Relaxed structures from a DFT study of these cases:
- an O vacancy near the interface of amorphous Al2O3 on amorphous InGaZn4O7
- an O vacancy with added 2 F near the interface of amorphous Al2O3 on amorphous InGaZn4O7

They can include metastable forms and reference structures, such as a clean host or a free molecule. Learned potentials proposed many of the starting structures, and made any amorphous part.

A periodic cell (Al52F2Ga11In11O154Zn44), relaxed in r2SCAN:
274
Lattice="11 0 0 0 11 0 0 0 25.5228" pbc="T T T"
Al 3.613 1.358 0.052
Zn 3.553 4.396 0.055
Zn 0.544 1.331 0.213
O 5.511 3.903 0.185
O 8.55 7.748 0.177
Al 10.673 4.579 0.36
Zn 2.236 6.971 0.392
Zn 5.075 8.635 0.387
Ga 6.639 0.502 0.513
Zn 10.504 7.904 0.458
O 6.995 9.732 0.589
In 7.546 5.807 0.679
O 3.196 8.843 0.801
Zn 8.611 2.31 1.437
O 5.992 7.193 1.433
O 2.979 5.597 1.452
O 3.935 1.887 1.709
O 10.414 1.555 1.842
O 6.858 1.37 2.123
O 7.741 3.973 2.09
O 10.838 4.469 2.15
O 0.854 7.6 2.1
In 7.734 8.439 2.124
In 5.678 3.189 2.29
Zn 4.453 6.506 2.394
Zn 1.336 5.699 2.59
O 8.672 6.586 2.568
Zn 2.347 8.893 2.641
Zn 10.722 10.887 2.801
O 9.53 9.358 2.944
O 1.665 10.676 3.032
Ga 3.034 0.95 3.053
Zn 0.327 2.777 3.173
O 4.87 4.871 3.348
Zn 10.476 7.686 3.555
O 3.774 7.892 3.625
In 8.93 4.817 3.659
O 6.934 9.557 3.659
Zn 6.313 0.581 3.817
O 2.152 2.433 3.812
O 4.404 10.961 3.773
O 5.422 2.476 4.42
O 1.938 5.456 4.45
Zn 5.217 8.971 4.428
Ga 8.649 10.007 4.591
O 10.195 3.362 4.718
In 3.415 3.846 4.688
O 10.282 0.154 4.785
Zn 5.731 5.764 4.858
O 0.914 8.363 4.856
O 9.939 6.292 5.05
Zn 2.591 7.288 5.088
O 7.655 0.427 5.323
O 7.551 5.01 5.299
Zn 1.02 10.317 5.258
Zn 4.346 0.617 5.637
O 6.364 7.396 5.574
In 0.369 4.837 5.763
O 8.94 8.633 5.779
Zn 9.441 1.582 5.872
Ga 8.136 6.874 5.943
O 2.493 0.301 6.118
O 4.654 4.654 6.117
In 6.452 3.246 6.179
O 4.972 9.777 6.189
In 10.75 7.977 6.642
O 1.846 3.617 6.665
O 3.297 7.691 6.827
Zn 6.633 10.76 6.857
Zn 1.561 1.683 6.967
O 5.44 1.448 7.071
O 8.197 2.437 7.11
Zn 5.402 8.145 7.23
Zn 2.955 9.619 7.295
O 0.589 6.187 7.439
O 0.857 9.55 7.37
O 10.748 1.503 7.527
O 8.746 6.92 7.768
Zn 4.684 5.082 8.01
O 6.254 3.998 8.242
Zn 2.383 6.798 8.234
O 6.727 9.5 8.299
Zn 9.721 2.843 8.469
Ga 1.973 3.84 8.536
O 5.601 6.733 8.535
Zn 4.225 1.183 8.567
Zn 0.113 10.865 8.57
Zn 6.952 2.249 8.725
Zn 7.309 5.627 8.795
O 2.567 2.119 8.873
Zn 10.27 5.735 8.94
O 3.854 10.29 8.912
O 8.814 4.452 9.22
O 3.123 5.112 9.153
In 8.264 8.492 9.314
O 0.403 4.008 9.438
O 9.579 10.123 9.557
O 5.681 1.302 9.935
O 2.366 7.717 9.863
O 8.589 1.99 10
Zn 5.668 10.152 9.955
O 1.177 10.979 10.227
O 10.455 7.07 10.326
Zn 5.503 7.251 10.383
O 7.524 6.886 10.486
Ga 8.482 0.283 10.719
In 2.841 9.61 10.676
Ga 8.401 3.67 10.899
In 2.156 1.694 10.965
O 7.375 9.81 10.951
Ga 1.115 7.23 11.09
Zn 3.459 5.032 11.247
O 4.766 8.832 11.241
Zn 10.762 9.883 11.249
O 6.645 3.779 11.436
Zn 0.379 4.391 11.42
Ga 5.456 2.328 11.463
O 3.748 3.116 11.506
O 9.53 4.796 11.823
Zn 9.046 6.827 11.816
O 3.473 0.305 11.851
O 4.904 6.127 11.923
O 1.203 8.829 12.004
O 9.694 0.265 12.108
F 7.158 1.03 12.053
O 0.658 2.598 12.123
O 1.707 5.726 12.06
Zn 6.509 5.369 12.587
O 9.404 8.578 12.635
Zn 7.701 9.437 12.858
Ga 10.171 1.772 12.978
Zn 4.715 7.841 12.969
O 8.583 2.718 13.261
O 5.385 1.756 13.402
Al 3.908 0.538 13.512
O 7.979 6.128 13.623
Zn 0.028 8.679 13.663
Zn 9.195 4.625 13.788
O 3.036 7.535 13.889
Ga 7.217 1.672 13.976
Al 1.97 6.088 14.041
Zn 4.174 3.174 14.106
O 6.414 8.387 14.055
Zn 1.4 2.81 14.17
O 2.758 4.464 14.236
O 0.333 6.876 14.237
O 2.91 1.62 14.351
F 6.113 4.35 14.365
O 4.215 9.991 14.355
O 0.008 1.343 14.486
O 10.836 4.106 14.479
O 7.238 10.761 14.52
O 1.27 9.746 14.792
Al 7.607 7.296 14.943
Al 2.832 8.921 14.951
Al 5.79 9.805 15.223
Al 0.354 0.064 15.562
O 7.766 1.84 15.831
O 9.032 7.854 15.839
O 4.315 5.732 16.039
O 1.793 5.989 16.021
Al 0.183 6.788 15.999
O 9.709 10.424 15.983
Al 8.127 0.152 16.077
O 4.642 3.278 16.103
Al 5.872 4.863 16.096
Al 10.875 3.975 16.2
Al 2.958 4.477 16.157
O 6.743 6.465 16.201
O 1.544 3.286 16.313
O 5.36 0.21 16.521
O 3.17 8.433 16.598
O 10.145 5.558 16.72
O 6.353 8.955 16.668
O 7.418 4.241 16.931
O 0.355 8.252 17.045
Al 9.739 8.965 16.985
O 0.881 0.573 17.082
Al 4.877 1.832 17.094
O 9.865 3.028 17.228
Al 3.491 6.511 17.436
Al 1.639 2.014 17.54
Al 7.995 2.617 17.473
Al 8.6 5.387 17.603
Al 6.41 7.484 17.771
Al 1.92 8.682 17.842
O 7.719 10.934 17.785
O 3.317 1.555 17.925
O 3.092 4.734 17.961
Al 6.048 10.259 17.975
O 6.192 2.397 18.196
O 5.022 6.57 18.439
O 7.765 6.62 18.569
O 2.411 7.224 18.647
O 9.504 9.425 18.689
O 1.104 2.939 18.948
O 2.222 10.065 18.852
O 8.831 1.882 19.003
Al 10.205 3.087 19.101
O 5.941 8.832 19.061
Al 8.945 0.13 19.244
O 9.13 4.568 19.155
O 5.094 0.167 19.321
Al 3.331 0.38 19.26
Al 2.508 4.192 19.51
Al 5.742 3.111 19.727
O 3.943 3.099 20.121
O 6.437 4.708 20.074
O 1.12 5.305 20.079
Al 5.176 5.947 20.082
Al 10.006 8.505 20.088
Al 8.147 5.643 20.184
O 0.731 8.422 20.171
O 10.675 0.258 20.285
Al 2.009 6.972 20.35
Al 1.184 10.158 20.437
O 9.324 6.999 20.486
O 3.559 5.582 20.647
Al 5.029 8.652 20.574
O 7.767 10.825 20.576
O 2.452 0.437 20.807
Al 6.112 0.352 20.858
O 10.514 3.034 20.948
O 3.304 8.345 20.995
O 5.923 2.076 21.153
O 5.851 7.17 21.192
Al 0.547 4.372 21.432
Al 10.739 1.438 21.683
O 9.52 9.193 21.666
O 5.299 9.998 21.66
Al 4.276 2.627 21.859
O 2.165 3.777 22.052
O 8.348 5.563 22.053
O 1.823 6.648 22.157
Al 9.021 7.306 22.212
Al 8.406 10.492 22.248
O 0.953 10.073 22.382
O 9.233 1.138 22.546
Al 3.272 5.337 22.519
Al 2.35 0.326 22.6
O 3.969 1.149 22.785
O 4.706 4.085 22.825
Al 2.967 8.075 22.767
O 1.065 1.623 22.947
O 6.836 0.324 23.02
O 10.767 4.82 22.977
O 7.621 7.954 23.015
Al 5.966 7.225 23.092
O 4.204 6.828 23.169
O 10.429 7.498 23.298
O 7.538 3.383 23.411
Al 8.939 4.588 23.359
Al 10.615 9.316 23.395
Al 5.068 10.57 23.396
O 3.257 9.85 23.504
Al 7.895 1.666 23.569
Al 0.811 6.36 23.677
Al 1.637 3.268 23.782
O 8.963 9.952 23.917
Al 6.027 4.224 24.013
O 2.268 5.095 24.103
O 5.742 8.872 24.105
O 6.527 5.886 24.219
O 1.934 7.868 24.247
Al 7.694 8.893 24.569
O 3.022 2.743 24.758
Al 2.116 9.574 25.029
O 5.041 0.419 25.098
O 0.391 3.162 25.119
O 9.06 4.726 25.145
O 0.292 9.542 25.11
O 8.016 1.482 25.295
O 0.332 6.146 25.444
O 2.17 0.328 25.514

A periodic cell (Al52F2Ga11In11O154Zn44), relaxed in r2SCAN:
274
Lattice="11 0 0 0 11 0 0 0 25.5228" pbc="T T T"
O 2.198 0.32 0.04
Zn 3.594 4.399 0.049
Al 3.636 1.353 0.071
Zn 0.566 1.323 0.206
O 5.54 3.893 0.174
O 8.574 7.758 0.188
Zn 2.292 6.957 0.347
Al 10.71 4.582 0.361
Zn 10.535 7.913 0.427
Zn 5.099 8.653 0.375
Ga 6.661 0.51 0.514
O 7.009 9.737 0.592
In 7.564 5.818 0.665
O 3.219 8.841 0.792
Zn 8.63 2.317 1.44
O 3.002 5.603 1.448
O 6.016 7.204 1.433
O 3.964 1.876 1.729
O 10.432 1.558 1.842
O 6.879 1.367 2.132
O 7.759 3.988 2.079
O 0.867 7.614 2.091
In 7.747 8.453 2.127
O 10.864 4.478 2.152
In 5.706 3.195 2.279
Zn 4.47 6.525 2.385
Zn 1.359 5.719 2.574
O 8.7 6.606 2.586
Zn 2.359 8.896 2.617
Zn 10.708 10.896 2.802
O 9.533 9.364 2.972
Ga 3.046 0.949 3.06
O 1.667 10.674 3.058
Zn 0.332 2.782 3.169
O 4.87 4.876 3.325
Zn 10.471 7.669 3.512
O 3.789 7.907 3.624
In 8.935 4.82 3.651
O 6.945 9.578 3.664
O 2.152 2.425 3.816
O 4.398 10.978 3.832
Zn 6.307 0.614 3.852
O 5.472 2.506 4.395
O 1.941 5.464 4.446
Zn 5.251 8.96 4.443
Ga 8.641 10.007 4.618
O 10.187 3.365 4.708
In 3.419 3.845 4.653
O 10.274 0.161 4.8
Zn 5.723 5.758 4.835
O 0.916 8.374 4.839
O 9.941 6.31 5.057
Zn 2.598 7.3 5.07
Zn 1.032 10.325 5.18
O 7.548 5.018 5.281
O 7.656 0.429 5.367
O 6.336 7.387 5.575
Zn 4.295 0.534 5.707
In 0.368 4.824 5.745
O 8.899 8.642 5.838
Zn 9.412 1.577 5.903
Ga 8.109 6.857 5.924
O 4.625 4.668 6.092
O 2.436 0.245 6.178
In 6.434 3.246 6.175
O 5.046 9.761 6.212
In 10.751 7.951 6.582
O 1.814 3.578 6.654
O 3.247 7.727 6.831
Zn 6.635 10.782 6.917
Zn 1.498 1.648 7.004
O 5.397 1.455 7.065
O 8.176 2.472 7.13
Zn 5.331 8.145 7.238
O 0.555 6.165 7.43
Zn 2.812 9.603 7.402
O 0.769 9.492 7.462
O 10.684 1.488 7.577
O 8.685 6.852 7.751
Zn 4.644 5.106 7.976
O 6.209 4.025 8.209
Zn 2.328 6.79 8.213
O 6.728 9.598 8.441
Zn 9.659 2.861 8.52
Ga 1.942 3.83 8.513
O 5.559 6.749 8.534
Zn 4.2 1.187 8.573
Zn 0.004 10.837 8.599
Zn 6.928 2.314 8.764
O 2.526 2.112 8.875
Zn 7.256 5.605 8.851
Zn 10.193 5.707 8.902
O 3.83 10.299 8.928
O 3.079 5.12 9.122
In 8.312 8.47 9.156
O 8.75 4.453 9.338
O 0.355 4 9.397
O 9.472 10.124 9.664
O 2.344 7.724 9.843
O 5.628 1.396 9.958
O 8.503 2.014 10.035
Zn 5.66 10.236 10.067
O 10.378 7.127 10.219
O 1.131 10.967 10.21
Zn 5.449 7.302 10.368
O 7.468 7.055 10.454
In 2.807 9.615 10.681
Ga 8.515 0.353 10.806
In 2.075 1.697 10.955
Ga 1.026 7.264 11.002
Ga 8.352 3.634 11.076
Zn 3.406 5.101 11.206
O 6.536 3.908 11.31
Zn 0.314 4.395 11.347
O 4.725 8.854 11.256
Zn 10.752 9.985 11.344
Ga 5.325 2.494 11.395
O 7.121 10.369 11.358
O 3.619 3.183 11.491
Zn 8.965 6.939 11.726
O 9.503 4.912 11.834
O 3.378 0.312 11.855
O 4.871 6.146 11.918
O 1.623 5.763 11.998
O 1.141 8.808 11.995
O 9.761 0.414 12.139
O 0.658 2.668 12.145
Zn 6.493 5.409 12.601
O 9.337 8.649 12.603
O 8.358 2.554 12.84
Zn 4.684 7.844 12.975
Zn 7.667 9.521 13
Ga 10.114 1.966 13.111
O 5.503 1.659 13.16
Al 4.012 0.515 13.455
Zn 10.962 8.626 13.629
O 7.901 6.215 13.656
Zn 9.542 5.232 13.781
O 2.943 7.507 13.824
Al 1.856 6.09 13.912
Ga 7.069 2.188 14.102
Zn 1.498 2.675 14.102
F 6.331 4.018 14.135
O 0.043 6.685 14.078
O 6.3 8.302 14.129
Zn 4.194 3.229 14.222
O 2.644 4.446 14.198
O 4.193 9.955 14.345
O 0.138 1.216 14.388
O 3.088 1.62 14.374
O 10.422 3.684 14.359
O 7.165 10.676 14.553
O 1.221 9.595 14.797
Al 2.825 8.863 14.931
Al 7.462 7.24 15.064
Al 5.776 9.736 15.26
Al 0.356 10.968 15.522
O 7.88 1.852 15.728
O 1.592 6.079 15.801
Al 8.149 0.136 15.936
Al 10.94 6.774 15.928
O 9.047 7.706 15.877
O 9.706 10.331 15.894
O 5.052 3.045 15.964
Al 10.672 3.734 16.077
Al 2.621 4.659 16.108
O 4.224 5.561 16.088
O 1.419 3.267 16.205
O 6.648 6.319 16.306
O 5.358 0.059 16.548
Al 5.791 4.684 16.514
O 10.069 5.369 16.573
O 3.17 8.353 16.576
O 6.501 8.868 16.677
O 0.911 0.539 17.006
O 7.492 4.09 17.025
O 0.29 8.187 17.033
Al 9.688 8.938 16.994
Al 4.95 1.702 17.084
O 9.867 2.822 17.273
Al 1.637 2 17.47
Al 8.006 2.434 17.543
Al 3.541 6.51 17.509
Al 8.628 5.264 17.645
O 7.814 0 17.691
Al 6.472 7.455 17.849
Al 1.879 8.637 17.799
O 3.333 1.545 17.85
O 2.785 4.817 17.884
Al 6.164 10.225 17.978
O 6.28 2.121 18.233
F 5.213 4.3 18.199
O 4.996 6.716 18.536
O 7.808 6.529 18.578
O 2.391 7.224 18.646
O 9.483 9.407 18.692
O 2.182 10.041 18.793
O 1.117 2.883 18.909
O 8.839 1.87 19.133
Al 10.242 3.026 19.138
O 6.14 8.838 19.103
Al 3.313 0.345 19.193
O 9.247 4.55 19.189
O 5.058 0.053 19.28
Al 8.988 0.124 19.274
Al 2.466 4.161 19.468
Al 5.719 3.183 19.575
O 3.895 3.098 20.08
O 1.134 5.28 20.107
Al 5.234 5.933 20.129
Al 10.009 8.495 20.097
O 6.524 4.71 20.215
Al 8.202 5.586 20.228
O 0.733 8.399 20.18
O 10.695 0.23 20.27
Al 2.037 6.953 20.353
Al 1.202 10.129 20.417
O 9.317 6.998 20.498
O 3.59 5.589 20.64
Al 5.085 8.667 20.553
O 7.763 10.818 20.56
O 2.469 0.407 20.763
Al 6.099 0.376 20.776
O 5.901 2.096 21.036
O 10.589 2.992 20.972
O 3.342 8.357 20.979
O 5.878 7.19 21.217
Al 0.581 4.35 21.462
O 5.341 10.02 21.646
Al 10.781 1.393 21.699
O 9.524 9.199 21.668
Al 4.309 2.636 21.794
O 2.194 3.776 22.08
O 8.416 5.556 22.093
O 1.856 6.651 22.157
Al 9.042 7.298 22.228
Al 8.391 10.492 22.242
O 0.965 10.087 22.36
O 9.262 1.12 22.544
Al 3.303 5.332 22.515
Al 2.392 0.325 22.561
O 3.998 1.163 22.744
O 4.734 4.078 22.807
Al 3.003 8.082 22.751
O 6.859 0.346 23.035
O 1.108 1.604 22.961
O 10.81 4.81 23.003
O 7.648 7.942 23.037
Al 5.987 7.232 23.097
O 4.227 6.831 23.175
O 10.46 7.508 23.298
O 7.579 3.377 23.422
Al 8.986 4.571 23.385
Al 10.626 9.331 23.377
Al 5.101 10.604 23.371
O 3.277 9.87 23.492
Al 7.936 1.661 23.578
Al 0.842 6.365 23.672
Al 1.677 3.259 23.792
O 8.973 9.957 23.915
Al 6.055 4.216 23.995
O 2.31 5.104 24.117
O 5.764 8.886 24.096
O 6.541 5.882 24.223
O 1.961 7.884 24.233
Al 7.712 8.899 24.573
O 3.05 2.737 24.777
Al 2.14 9.584 25.018
O 5.063 0.429 25.094
O 0.421 3.158 25.125
O 0.314 9.561 25.092
O 9.092 4.727 25.165
O 8.053 1.478 25.306
O 0.365 6.152 25.441

A periodic cell (Al52F2Ga11In11O154Zn44, charge +1, net moment 1 μB), relaxed in r2SCAN:
274
Lattice="11 0 0 0 11 0 0 0 25.5228" pbc="T T T"
O 2.176 0.325 -0.002
Zn 3.56 4.392 0.049
Al 3.62 1.351 0.056
Zn 0.554 1.33 0.22
O 5.52 3.91 0.171
O 8.554 7.743 0.171
Al 10.686 4.572 0.352
Zn 2.234 6.988 0.401
Zn 10.508 7.902 0.428
Zn 5.086 8.639 0.396
Ga 6.639 0.499 0.52
O 6.995 9.727 0.588
In 7.555 5.81 0.67
O 3.204 8.849 0.793
Zn 8.611 2.311 1.425
O 2.984 5.599 1.437
O 6.011 7.195 1.435
O 3.945 1.885 1.709
O 10.415 1.56 1.838
O 6.865 1.375 2.122
O 7.752 3.989 2.07
O 10.848 4.47 2.143
O 0.874 7.605 2.077
In 7.745 8.451 2.128
In 5.692 3.199 2.276
Zn 4.453 6.521 2.377
Zn 1.348 5.696 2.582
O 8.706 6.606 2.569
Zn 2.351 8.911 2.632
Zn 10.713 10.901 2.809
O 9.536 9.366 2.963
O 1.667 10.691 3.042
Ga 3.043 0.962 3.059
Zn 0.328 2.777 3.171
O 4.863 4.879 3.317
Zn 10.478 7.679 3.507
In 8.942 4.821 3.639
O 3.792 7.917 3.609
O 6.952 9.598 3.65
Zn 6.314 0.629 3.849
O 2.154 2.44 3.814
O 4.402 10.99 3.818
O 5.463 2.515 4.397
O 1.945 5.469 4.446
Zn 5.246 8.991 4.413
Ga 8.645 10.021 4.611
O 10.195 3.374 4.711
In 3.427 3.852 4.664
O 10.28 0.173 4.799
Zn 5.737 5.768 4.811
O 0.923 8.385 4.821
O 9.95 6.32 5.045
Zn 2.601 7.308 5.056
Zn 1.024 10.334 5.222
O 7.558 5.025 5.269
O 7.668 0.454 5.351
O 6.357 7.402 5.53
Zn 4.316 0.571 5.692
In 0.373 4.834 5.748
O 8.907 8.658 5.832
Zn 9.424 1.596 5.899
Ga 8.123 6.867 5.905
O 4.647 4.687 6.088
O 2.459 0.28 6.169
In 6.447 3.269 6.176
O 5.069 9.789 6.191
In 10.761 7.956 6.571
O 1.833 3.601 6.663
O 3.261 7.753 6.809
Zn 6.65 10.82 6.906
Zn 1.518 1.677 6.996
O 5.412 1.489 7.062
O 8.193 2.494 7.128
Zn 5.333 8.156 7.173
O 0.576 6.178 7.431
O 0.786 9.526 7.407
Zn 2.846 9.635 7.386
O 10.71 1.516 7.58
O 8.73 6.866 7.73
Zn 4.681 5.146 7.965
O 6.236 4.056 8.226
Zn 2.35 6.816 8.194
Zn 9.678 2.888 8.518
Ga 1.959 3.861 8.52
O 5.616 6.795 8.476
O 6.766 9.684 8.45
Zn 4.218 1.222 8.568
Zn 0.046 10.857 8.587
Zn 6.954 2.337 8.764
O 2.562 2.16 8.918
Zn 7.296 5.631 8.855
Zn 10.225 5.72 8.922
O 3.862 10.337 8.904
O 3.114 5.148 9.11
In 8.331 8.507 9.089
O 0.39 4.027 9.43
O 8.776 4.471 9.362
O 9.528 10.112 9.65
O 2.384 7.766 9.817
O 5.639 1.446 9.967
O 8.54 2.026 10.017
Zn 5.722 10.316 10.073
O 1.181 10.966 10.195
O 10.437 7.109 10.267
Zn 5.5 7.409 10.285
O 7.521 7.111 10.412
In 2.859 9.654 10.661
Ga 8.602 0.373 10.797
In 2.092 1.717 10.968
Ga 1.101 7.271 10.996
Ga 8.383 3.617 11.1
Zn 3.484 5.133 11.145
O 4.782 8.94 11.237
Zn 10.812 9.905 11.302
Ga 5.372 2.505 11.432
O 6.584 3.915 11.412
Zn 0.344 4.414 11.382
O 7.178 10.453 11.378
O 3.674 3.234 11.628
Zn 8.984 6.956 11.722
O 4.911 6.253 11.762
O 3.399 0.353 11.872
O 9.528 4.879 11.873
O 1.695 5.778 12.002
O 1.223 8.79 12.03
O 9.895 0.373 12.082
O 0.691 2.675 12.179
Zn 6.468 5.462 12.604
O 9.403 8.658 12.641
O 8.382 2.37 12.788
Zn 4.734 7.883 12.915
Zn 7.74 9.583 12.982
Ga 10.147 1.902 13.089
O 5.527 1.7 13.199
Al 4.017 0.564 13.476
O 7.946 6.318 13.569
Zn 0.024 8.602 13.653
Zn 9.458 5.172 13.815
Al 1.923 6.117 13.865
O 3.051 7.498 13.895
Zn 4.144 3.287 14.027
Ga 7.165 2.012 14.149
Zn 1.461 2.656 14.127
F 5.201 5.053 14.136
O 6.366 8.43 14.067
O 0.19 6.664 14.193
O 2.514 4.469 14.28
O 0.118 1.201 14.438
O 3.084 1.667 14.394
O 10.383 3.662 14.385
O 4.207 10.002 14.366
F 7.19 3.933 14.505
O 7.201 10.812 14.566
O 1.252 9.591 14.854
Al 7.517 7.342 14.979
Al 2.872 8.888 14.96
Al 5.806 9.81 15.237
Al 0.346 10.951 15.571
O 5.147 3.023 15.797
O 7.932 1.838 15.858
Al 6.061 4.639 15.879
O 9.054 7.704 15.885
Al 0.075 6.76 16.008
O 9.693 10.324 15.959
Al 8.147 0.134 16.053
Al 10.624 3.708 16.091
Al 2.555 4.577 16.118
O 1.773 6.16 16.063
O 6.579 6.384 16.107
O 1.362 3.25 16.267
O 4.241 5.356 16.267
O 5.357 0.104 16.562
O 10.129 5.379 16.596
O 3.214 8.365 16.617
O 6.509 8.904 16.642
Al 4.932 1.776 17.009
O 7.465 4.198 17.04
Al 9.683 8.908 17.02
O 0.883 0.537 17.062
O 0.306 8.205 17.081
O 9.847 2.865 17.345
Al 3.439 6.549 17.445
Al 1.619 1.99 17.53
Al 7.97 2.537 17.563
Al 8.659 5.32 17.64
Al 6.39 7.408 17.734
O 3.339 1.574 17.839
Al 1.892 8.664 17.841
O 7.742 10.992 17.786
O 2.957 4.691 17.896
Al 6.101 10.223 17.994
O 6.174 2.342 18.192
O 4.979 6.53 18.418
O 7.783 6.591 18.502
O 2.376 7.21 18.658
O 9.469 9.43 18.698
O 2.24 10.064 18.813
O 1.14 2.908 18.963
O 5.915 8.776 19.016
Al 3.356 0.389 19.212
O 8.751 1.911 19.164
Al 10.203 3.051 19.169
O 9.22 4.596 19.196
O 5.109 0.132 19.329
Al 8.936 0.145 19.283
Al 2.518 4.151 19.573
Al 5.774 3.086 19.715
O 3.969 3.078 20.091
O 6.46 4.697 20.052
O 1.123 5.29 20.073
Al 5.185 5.927 20.071
O 0.726 8.431 20.146
Al 9.998 8.528 20.097
Al 8.158 5.641 20.187
O 10.679 0.263 20.26
Al 1.99 6.97 20.357
Al 1.198 10.167 20.409
O 9.274 7.039 20.471
O 3.563 5.546 20.614
Al 5.022 8.639 20.554
O 7.751 10.766 20.582
O 2.469 0.44 20.766
Al 6.11 0.333 20.885
O 10.546 3.011 20.979
O 3.298 8.326 20.979
O 5.942 2.067 21.147
O 5.855 7.155 21.168
Al 0.552 4.372 21.442
Al 10.754 1.408 21.701
O 9.548 9.206 21.681
O 5.298 9.963 21.663
Al 4.302 2.616 21.847
O 2.183 3.767 22.019
O 8.371 5.558 22.046
O 1.828 6.633 22.147
Al 9.024 7.302 22.214
O 0.959 10.09 22.349
Al 8.395 10.469 22.26
O 9.234 1.115 22.539
Al 3.284 5.324 22.511
Al 2.37 0.32 22.569
O 3.988 1.134 22.756
O 4.722 4.08 22.802
Al 2.977 8.066 22.76
O 1.091 1.614 22.942
O 6.83 0.317 23.003
O 10.777 4.819 22.978
O 7.622 7.967 22.995
O 4.213 6.817 23.141
Al 5.973 7.223 23.08
O 10.441 7.494 23.285
O 7.549 3.377 23.399
Al 8.949 4.58 23.359
Al 10.62 9.319 23.377
Al 5.07 10.552 23.398
O 3.257 9.846 23.49
Al 7.896 1.658 23.56
Al 0.823 6.353 23.676
Al 1.659 3.253 23.775
O 8.962 9.945 23.925
Al 6.038 4.223 24.002
O 2.279 5.076 24.082
O 5.743 8.858 24.105
O 6.544 5.886 24.199
O 1.948 7.859 24.236
Al 7.693 8.887 24.57
O 3.05 2.733 24.741
Al 2.124 9.575 25.019
O 5.043 0.408 25.094
O 0.411 3.156 25.112
O 9.071 4.721 25.14
O 0.303 9.539 25.085
O 8.01 1.476 25.285
O 0.342 6.141 25.436
